Relaxed structures: I4/mmm Th2N2Te(103) on Pm-3m BaSnO3(110)

2 cells of Th2N2Te(103) on 3 of BaSnO3(110), with [010] along [001]; the film is strained by +0.7% and −2.5% in the plane and +1.5% along its normal. The learned potential PET-MAD placed the film on the substrate, for up to three pairs of terminations. DFT then relaxed up to 6 Å on each side of the interface, with the rest of the substrate held and the rest of the film rigid, and the same atoms of each slab alone.

The interface (21 Ba, 28 N, 63 O, 21 Sn, 14 Te and 28 Th atoms), relaxed in r2SCAN+rVV10:
175
Lattice="4.1233 0 0 0 17.4936 0 0 0 56" pbc="T T F"
O 2.063 4.47 7.606
O 2.063 10.302 7.606
O 2.063 16.133 7.606
Ba 0.001 5.684 8.615
Ba 0.001 11.515 8.615
Ba 0.001 17.346 8.615
O 0.001 2.621 8.758
O 0.001 8.452 8.758
O 0.001 14.284 8.758
Sn 2.063 2.974 8.856
Sn 2.063 8.805 8.856
Sn 2.063 14.636 8.856
O 2.062 1.304 10.054
O 2.062 7.136 10.054
O 2.062 12.967 10.054
O 2.058 4.23 10.427
O 2.058 10.061 10.427
O 2.058 15.892 10.427
O 4.123 0.017 11.686
Ba 4.121 2.889 11.736
Sn 2.061 5.826 11.69
O 4.123 5.848 11.686
Ba 4.121 8.72 11.736
Sn 2.061 11.657 11.69
O 4.123 11.679 11.686
Ba 4.121 14.551 11.736
Sn 2.061 17.488 11.69
O 2.062 1.458 13.159
O 2.062 4.373 13.159
O 2.062 7.289 13.159
O 2.062 10.205 13.159
O 2.062 13.12 13.159
O 2.062 16.036 13.159
Ba 0 0 14.616
O 0 2.916 14.616
Sn 2.062 2.916 14.616
Ba 0 5.831 14.616
O 0 8.747 14.616
Sn 2.062 8.747 14.616
Ba 0 11.662 14.616
O 0 14.578 14.616
Sn 2.062 14.578 14.616
O 2.062 1.458 16.074
O 2.062 4.373 16.074
O 2.062 7.289 16.074
O 2.062 10.205 16.074
O 2.062 13.12 16.074
O 2.062 16.036 16.074
O 0 0 17.532
Sn 2.062 0 17.532
Ba 0 2.916 17.532
O 0 5.831 17.532
Sn 2.062 5.831 17.532
Ba 0 8.747 17.532
O 0 11.662 17.532
Sn 2.062 11.662 17.532
Ba 0 14.578 17.532
O 2.062 1.458 18.99
O 2.062 4.373 18.99
O 2.062 7.289 18.99
O 2.062 10.205 18.99
O 2.062 13.12 18.99
O 2.062 16.036 18.99
Ba 0 0 20.448
O 0 2.916 20.448
Sn 2.062 2.916 20.448
Ba 0 5.831 20.448
O 0 8.747 20.448
Sn 2.062 8.747 20.448
Ba 0 11.662 20.448
O 0 14.578 20.448
Sn 2.062 14.578 20.448
O 2.062 1.458 21.905
O 2.062 4.373 21.905
O 2.062 7.289 21.905
O 2.062 10.205 21.905
O 2.062 13.12 21.905
O 2.062 16.036 21.905
O 0 5.819 23.339
Sn 2.062 5.802 23.34
Ba 0 8.778 23.282
O 0 11.687 23.312
O 0 0.009 23.403
Sn 2.062 0.018 23.389
Ba 0 2.908 23.436
Sn 2.062 11.684 23.355
Ba 0 14.543 23.374
O 2.061 4.267 24.74
O 2.062 10.17 24.681
O 2.062 7.221 24.839
O 2.062 13.151 24.787
O 2.062 16.084 24.922
O 2.061 1.411 24.998
Ba 0 5.881 26.143
O 0 8.593 26.061
Sn 2.062 8.785 26.111
Ba 0 17.467 26.183
Sn 2.062 14.521 26.304
O 0 14.716 26.298
Ba 0 11.577 26.449
O 0 2.808 26.49
Sn 2.062 3.082 26.495
O 2.061 4.985 27.364
O 2.061 10.128 27.49
O 2.062 13.211 27.755
N 2.061 2.447 28.523
N 4.123 11.348 29.135
Te 2.062 16.484 29.119
Th 4.123 1.858 29.422
Th 4.122 13.538 29.549
Th 2.061 4.925 29.617
Te 4.123 7.574 29.624
Th 2.061 10.564 29.712
N 4.122 3.918 30.258
N 2.061 12.748 30.487
N 2.061 5.294 31.933
N 4.122 14.174 31.873
Te 2.06 1.637 32.381
Th 2.061 7.548 32.608
Th 2.061 13.296 32.634
Th 4.122 16.326 32.588
Th 4.122 4.5 32.652
Te 4.122 10.373 32.688
N 4.122 6.691 33.379
N 2.061 15.554 33.356
N 2.061 8.092 34.872
N 4.122 16.838 34.872
Th 0.001 1.532 35.617
Te 2.062 4.418 35.636
Th 4.122 7.276 35.64
Th 2.063 10.278 35.617
Te 0.001 13.165 35.636
Th 2.061 16.023 35.64
N 2.058 0.721 36.383
N 4.119 9.468 36.383
N 4.122 2.078 37.903
N 2.061 10.824 37.903
Th 0.001 4.264 38.647
Th 2.063 13.011 38.647
Th 2.061 1.262 38.67
Te 2.062 7.151 38.666
Th 4.122 10.009 38.67
Te 0.001 15.898 38.666
N 2.058 3.453 39.414
N 4.119 12.2 39.414
N 4.122 4.81 40.934
N 2.061 13.557 40.934
Te 0.001 1.137 41.697
Th 2.061 3.994 41.701
Th 0.001 6.997 41.678
Te 2.062 9.883 41.697
Th 4.122 12.741 41.701
Th 2.063 15.744 41.678
N 2.058 6.186 42.444
N 4.119 14.933 42.444
N 0.001 7.534 43.936
N 2.062 16.281 43.936
Th 2.062 0.971 44.647
Th 0 9.718 44.647
Te 0.013 3.842 44.737
Th 2.058 6.678 44.714
Te 2.074 12.589 44.737
Th 4.12 15.425 44.714
N 0 0.171 45.431
N 2.062 8.918 45.431
N 2.062 1.482 46.951
N 0.001 10.229 46.951
Th 4.12 0.624 47.655
Te 0.017 6.591 47.67
Th 2.058 9.37 47.655
Te 2.079 15.338 47.67
Th 2.062 3.604 47.779
Th 0.001 12.351 47.779
N 0.002 2.838 48.443
N 2.064 11.585 48.443

The strained slab of I4/mmm Th2N2Te(103) alone (28 N, 14 Te and 28 Th atoms), relaxed in r2SCAN+rVV10:
70
Lattice="4.1233 0 0 0 17.4936 0 0 0 33.6" pbc="T T F"
N 2.055 2.626 7.059
N 4.117 11.373 7.059
Th 4.117 1.838 7.719
Th 2.055 10.585 7.719
Th 2.055 4.831 7.805
Te 4.118 7.627 7.778
Th 4.117 13.578 7.805
Te 2.056 16.374 7.778
N 4.117 3.966 8.516
N 2.055 12.713 8.516
N 2.055 5.288 10.044
N 4.116 14.035 10.044
Te 2.055 1.634 10.715
Th 2.054 7.533 10.722
Te 4.116 10.381 10.715
Th 4.116 16.279 10.722
Th 4.116 4.483 10.818
Th 2.055 13.23 10.818
N 4.116 6.693 11.513
N 2.055 15.44 11.513
N 2.054 8.063 13.012
N 4.115 16.809 13.012
Th 4.118 1.503 13.757
Te 2.056 4.389 13.776
Th 4.116 7.247 13.78
Th 2.056 10.249 13.757
Te 4.117 13.136 13.776
Th 2.054 15.994 13.78
N 2.051 0.692 14.523
N 4.112 9.439 14.523
N 4.115 2.048 16.043
N 2.054 10.795 16.043
Th 2.054 1.233 16.81
Th 4.118 4.235 16.787
Te 2.056 7.122 16.806
Th 4.116 9.98 16.81
Th 2.056 12.982 16.787
Te 4.117 15.868 16.806
N 2.051 3.424 17.554
N 4.112 12.171 17.554
N 4.115 4.781 19.073
N 2.054 13.528 19.073
Te 4.117 1.107 19.837
Th 2.054 3.965 19.841
Th 4.118 6.968 19.818
Te 2.056 9.854 19.837
Th 4.116 12.712 19.841
Th 2.056 15.714 19.818
N 2.051 6.157 20.584
N 4.112 14.904 20.584
N 4.117 7.505 22.076
N 2.055 16.252 22.076
Th 2.055 0.942 22.786
Th 4.117 9.689 22.786
Te 0.006 3.813 22.877
Th 2.051 6.649 22.853
Te 2.068 12.56 22.877
Th 4.113 15.396 22.853
N 4.117 0.142 23.57
N 2.055 8.889 23.57
N 2.056 1.453 25.091
N 4.117 10.2 25.091
Th 4.113 0.595 25.795
Te 0.01 6.562 25.81
Th 2.051 9.341 25.795
Te 2.072 15.309 25.81
Th 2.056 3.575 25.919
Th 4.117 12.322 25.919
N 4.119 2.809 26.583
N 2.057 11.556 26.583
